Relaxed structures: Pnma GeS(100) on Ibam Ba2ZnAs2(010)

6 cells of GeS(100) on 2 of Ba2ZnAs2(010), with [010] along [100]; the film is strained by −1.1% and −4.5% in the plane and +1.4% along its normal. The learned potential PET-MAD placed the film on the substrate, for up to three pairs of terminations. DFT then relaxed up to 6 Å on each side of the interface, with the rest of the substrate held and the rest of the film rigid, and the same atoms of each slab alone.

The strained slab of Pnma GeS(100) alone (60 Ge and 60 S atoms), relaxed in r2SCAN+rVV10:
120
Lattice="0 6.8807 0 -13.0859 0 0 0 0 38.4" pbc="T T F"
Ge -9.848 2.889 7.137
Ge -5.486 2.889 7.137
Ge -1.124 2.889 7.137
Ge -9.848 6.33 7.137
Ge -5.486 6.33 7.137
Ge -1.124 6.33 7.137
S -12.599 1.169 7.442
S -8.237 1.169 7.442
S -3.875 1.169 7.442
S -12.599 4.609 7.442
S -8.237 4.609 7.442
S -3.875 4.609 7.442
S -10.407 2.889 9.501
S -6.045 2.889 9.501
S -1.683 2.889 9.501
S -10.407 6.329 9.501
S -6.045 6.329 9.501
S -1.683 6.329 9.501
Ge -12.021 1.169 9.809
Ge -7.659 1.169 9.809
Ge -3.296 1.169 9.809
Ge -12.021 4.609 9.809
Ge -7.659 4.609 9.809
Ge -3.296 4.609 9.809
Ge -12.979 2.88 12.524
Ge -8.617 2.88 12.524
Ge -4.255 2.88 12.524
Ge -12.979 6.32 12.524
Ge -8.617 6.32 12.524
Ge -4.255 6.32 12.524
S -10.24 1.162 12.817
S -5.878 1.162 12.817
S -1.516 1.162 12.817
S -10.24 4.603 12.817
S -5.878 4.603 12.817
S -1.516 4.603 12.817
S -12.422 2.885 14.92
S -8.061 2.885 14.92
S -3.699 2.885 14.92
S -12.422 6.326 14.92
S -8.061 6.326 14.92
S -3.699 6.326 14.92
Ge -10.8 1.161 15.213
Ge -6.438 1.161 15.213
Ge -2.076 1.161 15.213
Ge -10.8 4.601 15.213
Ge -6.438 4.601 15.213
Ge -2.076 4.601 15.213
Ge -9.753 2.919 17.852
Ge -5.391 2.919 17.852
Ge -1.029 2.919 17.852
Ge -9.753 6.359 17.852
Ge -5.391 6.359 17.852
Ge -1.029 6.359 17.852
S -12.494 1.196 18.147
S -8.132 1.196 18.147
S -3.77 1.196 18.147
S -12.494 4.637 18.147
S -8.132 4.637 18.147
S -3.77 4.637 18.147
S -10.311 2.919 20.246
S -5.949 2.919 20.246
S -1.587 2.919 20.246
S -10.311 6.359 20.246
S -5.949 6.359 20.246
S -1.587 6.359 20.246
Ge -11.935 1.2 20.541
Ge -7.573 1.2 20.541
Ge -3.211 1.2 20.541
Ge -11.935 4.641 20.541
Ge -7.573 4.641 20.541
Ge -3.211 4.641 20.541
Ge -12.979 2.88 23.186
Ge -8.617 2.88 23.186
Ge -4.255 2.88 23.186
Ge -12.979 6.32 23.186
Ge -8.617 6.32 23.186
Ge -4.255 6.32 23.186
S -10.24 1.162 23.479
S -5.878 1.162 23.479
S -1.516 1.162 23.479
S -10.24 4.603 23.479
S -5.878 4.603 23.479
S -1.516 4.603 23.479
S -12.422 2.885 25.582
S -8.061 2.885 25.582
S -3.699 2.885 25.582
S -12.422 6.326 25.582
S -8.061 6.326 25.582
S -3.699 6.326 25.582
Ge -10.8 1.161 25.875
Ge -6.438 1.161 25.875
Ge -2.076 1.161 25.875
Ge -10.8 4.601 25.875
Ge -6.438 4.601 25.875
Ge -2.076 4.601 25.875
Ge -9.865 2.896 28.605
Ge -5.503 2.896 28.605
Ge -1.141 2.896 28.605
Ge -9.865 6.337 28.605
Ge -5.503 6.337 28.605
Ge -1.141 6.337 28.605
S -12.606 1.175 28.913
S -8.244 1.175 28.913
S -3.882 1.175 28.913
S -12.606 4.616 28.913
S -8.244 4.616 28.913
S -3.882 4.616 28.913
S -10.432 2.896 30.965
S -6.07 2.896 30.965
S -1.709 2.896 30.965
S -10.432 6.336 30.965
S -6.07 6.336 30.965
S -1.709 6.336 30.965
Ge -12.056 1.175 31.29
Ge -7.694 1.175 31.29
Ge -3.332 1.175 31.29
Ge -12.056 4.615 31.29
Ge -7.694 4.615 31.29
Ge -3.332 4.615 31.29
